Relaxed crystal structures

FeBe16Sn7Ge8As32 (P-4), relaxed in r2SCAN:
{"group": "P-4", "cell": {"a": 10.977, "c": 11.059}, "sites": [["Fe", "1a", 0, 0, 0], ["Be", "1b", 0, 0, 0.5], ["Be", "1d", 0.5, 0.5, 0.5], ["Be", "2g", 0, 0.5, 0.4999], ["Be", "4h", 0.0007, 0.2478, 0.2475], ["Be", "4h", 0.2466, 0.2481, 0.9999], ["Be", "4h", 0.2494, 0.5005, 0.75], ["Sn", "1c", 0.5, 0.5, 0], ["Sn", "2g", 0, 0.5, 0.9996], ["Sn", "4h", 0.2497, 0.2497, 0.5002], ["Ge", "4h", 0.0012, 0.753, 0.7528], ["Ge", "4h", 0.2497, 0.4997, 0.2494], ["As", "4h", 0.1044, 0.8818, 0.3697], ["As", "4h", 0.1047, 0.381, 0.3694], ["As", "4h", 0.1178, 0.6058, 0.6304], ["As", "4h", 0.1234, 0.1365, 0.1217], ["As", "4h", 0.1317, 0.6456, 0.1295], ["As", "4h", 0.145, 0.3679, 0.8698], ["As", "4h", 0.3534, 0.6331, 0.8705], ["As", "4h", 0.3819, 0.3953, 0.6301]]}

MoBe16Sn7Ge8As32 (P-4), relaxed in r2SCAN:
{"group": "P-4", "cell": {"a": 10.995, "c": 11.071}, "sites": [["Mo", "1a", 0, 0, 0], ["Be", "1b", 0, 0, 0.5], ["Be", "1d", 0.5, 0.5, 0.5], ["Be", "2g", 0, 0.5, 0.4994], ["Be", "4h", 0.0007, 0.249, 0.2488], ["Be", "4h", 0.2482, 0.7505, 0.9989], ["Be", "4h", 0.2499, 0.4994, 0.75], ["Sn", "1c", 0.5, 0.5, 0], ["Sn", "2g", 0, 0.5, 0.9997], ["Sn", "4h", 0.25, 0.25, 0.4999], ["Ge", "4h", 0.0004, 0.7509, 0.7507], ["Ge", "4h", 0.2499, 0.5003, 0.2496], ["As", "4h", 0.1047, 0.1186, 0.3703], ["As", "4h", 0.1049, 0.6191, 0.3694], ["As", "4h", 0.1181, 0.3947, 0.6298], ["As", "4h", 0.126, 0.8616, 0.1239], ["As", "4h", 0.1319, 0.355, 0.1297], ["As", "4h", 0.1454, 0.6313, 0.8698], ["As", "4h", 0.3539, 0.3671, 0.8706], ["As", "4h", 0.3821, 0.6048, 0.63]]}

MnBe16Sn7Ge8As32 (P-4), relaxed in r2SCAN:
{"group": "P-4", "cell": {"a": 10.984, "c": 11.063}, "sites": [["Mn", "1a", 0, 0, 0], ["Be", "1b", 0, 0, 0.5], ["Be", "1d", 0.5, 0.5, 0.5], ["Be", "2g", 0, 0.5, 0.4997], ["Be", "4h", 0.0006, 0.2478, 0.2479], ["Be", "4h", 0.2471, 0.2484, 0.9995], ["Be", "4h", 0.2493, 0.5005, 0.75], ["Sn", "1c", 0.5, 0.5, 0], ["Sn", "2g", 0, 0.5, 0.9997], ["Sn", "4h", 0.2497, 0.7502, 0.4995], ["Ge", "4h", 0.0016, 0.7525, 0.7524], ["Ge", "4h", 0.2497, 0.4996, 0.2495], ["As", "4h", 0.1049, 0.381, 0.3696], ["As", "4h", 0.1045, 0.882, 0.3697], ["As", "4h", 0.118, 0.6054, 0.6298], ["As", "4h", 0.1256, 0.1389, 0.1236], ["As", "4h", 0.1316, 0.6454, 0.1297], ["As", "4h", 0.1448, 0.3679, 0.8697], ["As", "4h", 0.3535, 0.6329, 0.8704], ["As", "4h", 0.3819, 0.3954, 0.6302]]}

CoBe16Sn7Ge8As32 (P-4), relaxed in r2SCAN:
{"group": "P-4", "cell": {"a": 10.965, "c": 11.041}, "sites": [["Co", "1a", 0, 0, 0], ["Be", "1b", 0, 0, 0.5], ["Be", "1d", 0.5, 0.5, 0.5], ["Be", "2g", 0, 0.5, 0.4993], ["Be", "4h", 0.0001, 0.2463, 0.2459], ["Be", "4h", 0.2457, 0.2476, 0.9991], ["Be", "4h", 0.2492, 0.5008, 0.7498], ["Sn", "1c", 0.5, 0.5, 0], ["Sn", "2g", 0, 0.5, 0.9993], ["Sn", "4h", 0.2495, 0.2495, 0.5006], ["Ge", "4h", 0.0018, 0.7541, 0.7541], ["Ge", "4h", 0.2497, 0.4995, 0.2494], ["As", "4h", 0.1042, 0.8821, 0.3692], ["As", "4h", 0.1045, 0.38, 0.3685], ["As", "4h", 0.1178, 0.6062, 0.6303], ["As", "4h", 0.12, 0.1336, 0.1169], ["As", "4h", 0.1318, 0.6455, 0.1294], ["As", "4h", 0.145, 0.3679, 0.8693], ["As", "4h", 0.3527, 0.6336, 0.8705], ["As", "4h", 0.3819, 0.3955, 0.6302]]}

WBe16Sn7Ge8As32 (P-4), relaxed in r2SCAN:
{"group": "P-4", "cell": {"a": 10.996, "c": 11.071}, "sites": [["W", "1a", 0, 0, 0], ["Be", "1b", 0, 0, 0.5], ["Be", "1d", 0.5, 0.5, 0.5], ["Be", "2g", 0, 0.5, 0.4992], ["Be", "4h", 0.0009, 0.2492, 0.2487], ["Be", "4h", 0.2483, 0.7502, 0.9989], ["Be", "4h", 0.25, 0.4994, 0.7499], ["Sn", "1c", 0.5, 0.5, 0], ["Sn", "2g", 0, 0.5, 0.9996], ["Sn", "4h", 0.25, 0.25, 0.4999], ["Ge", "4h", 0.0005, 0.7508, 0.7505], ["Ge", "4h", 0.2499, 0.5004, 0.2496], ["As", "4h", 0.1046, 0.1187, 0.3704], ["As", "4h", 0.1048, 0.6192, 0.3692], ["As", "4h", 0.1182, 0.3948, 0.6297], ["As", "4h", 0.1254, 0.8623, 0.1232], ["As", "4h", 0.132, 0.3551, 0.1296], ["As", "4h", 0.1454, 0.6313, 0.8697], ["As", "4h", 0.3539, 0.3672, 0.8706], ["As", "4h", 0.3821, 0.6048, 0.63]]}

VBe16Sn7Ge8As32 (P-4), relaxed in r2SCAN:
{"group": "P-4", "cell": {"a": 10.979, "c": 11.077}, "sites": [["V", "1a", 0, 0, 0], ["Be", "1b", 0, 0, 0.5], ["Be", "1d", 0.5, 0.5, 0.5], ["Be", "2g", 0, 0.5, 0.4996], ["Be", "4h", 0.0003, 0.2488, 0.249], ["Be", "4h", 0.2463, 0.7515, 0.9992], ["Be", "4h", 0.25, 0.4991, 0.7502], ["Sn", "1c", 0.5, 0.5, 0], ["Sn", "2g", 0, 0.5, 0.9998], ["Sn", "4h", 0.2502, 0.7496, 0.5], ["Ge", "4h", 0.0005, 0.7511, 0.7509], ["Ge", "4h", 0.2497, 0.5, 0.2494], ["As", "4h", 0.1048, 0.1188, 0.3707], ["As", "4h", 0.1048, 0.6189, 0.3693], ["As", "4h", 0.118, 0.3946, 0.63], ["As", "4h", 0.1228, 0.8659, 0.1242], ["As", "4h", 0.1316, 0.3544, 0.1295], ["As", "4h", 0.1454, 0.6314, 0.8698], ["As", "4h", 0.3534, 0.3662, 0.8707], ["As", "4h", 0.3821, 0.6045, 0.6302]]}

VBe16Sn7Ge8As32 (P-4), relaxed in r2SCANh:
{"group": "P-4", "cell": {"a": 10.982, "c": 11.068}, "sites": [["V", "1a", 0, 0, 0], ["Be", "1b", 0, 0, 0.5], ["Be", "1d", 0.5, 0.5, 0.5], ["Be", "2g", 0, 0.5, 0.4994], ["Be", "4h", 0.0005, 0.2486, 0.249], ["Be", "4h", 0.2464, 0.7515, 0.9977], ["Be", "4h", 0.2499, 0.4989, 0.7501], ["Sn", "1c", 0.5, 0.5, 0], ["Sn", "2g", 0, 0.5, 0.9997], ["Sn", "4h", 0.2504, 0.2504, 0.4994], ["Ge", "4h", 0.0001, 0.2489, 0.7508], ["Ge", "4h", 0.2498, 0.5004, 0.2493], ["As", "4h", 0.1062, 0.1184, 0.3704], ["As", "4h", 0.1063, 0.6187, 0.3696], ["As", "4h", 0.1181, 0.3939, 0.6293], ["As", "4h", 0.1237, 0.8658, 0.1243], ["As", "4h", 0.1316, 0.3559, 0.1299], ["As", "4h", 0.1438, 0.6312, 0.8692], ["As", "4h", 0.3543, 0.3657, 0.8711], ["As", "4h", 0.3825, 0.6056, 0.6308]]}

CrBe16Sn7Ge8As32 (P-4), relaxed in r2SCAN:
{"group": "P-4", "cell": {"a": 10.982, "c": 11.059}, "sites": [["Cr", "1a", 0, 0, 0], ["Be", "1b", 0, 0, 0.5], ["Be", "1d", 0.5, 0.5, 0.5], ["Be", "2g", 0, 0.5, 0.4996], ["Be", "4h", 0.0003, 0.2479, 0.2476], ["Be", "4h", 0.2472, 0.7513, 0.9989], ["Be", "4h", 0.2497, 0.4993, 0.75], ["Sn", "1c", 0.5, 0.5, 0], ["Sn", "2g", 0, 0.5, 0.9997], ["Sn", "4h", 0.2498, 0.7501, 0.5002], ["Ge", "4h", 0.0002, 0.2478, 0.7522], ["Ge", "4h", 0.2498, 0.5004, 0.2496], ["As", "4h", 0.1046, 0.1183, 0.37], ["As", "4h", 0.1047, 0.6194, 0.3691], ["As", "4h", 0.1179, 0.3941, 0.6303], ["As", "4h", 0.1241, 0.8635, 0.1216], ["As", "4h", 0.1318, 0.3548, 0.1296], ["As", "4h", 0.1453, 0.6316, 0.8697], ["As", "4h", 0.3535, 0.3668, 0.8705], ["As", "4h", 0.382, 0.6047, 0.6301]]}
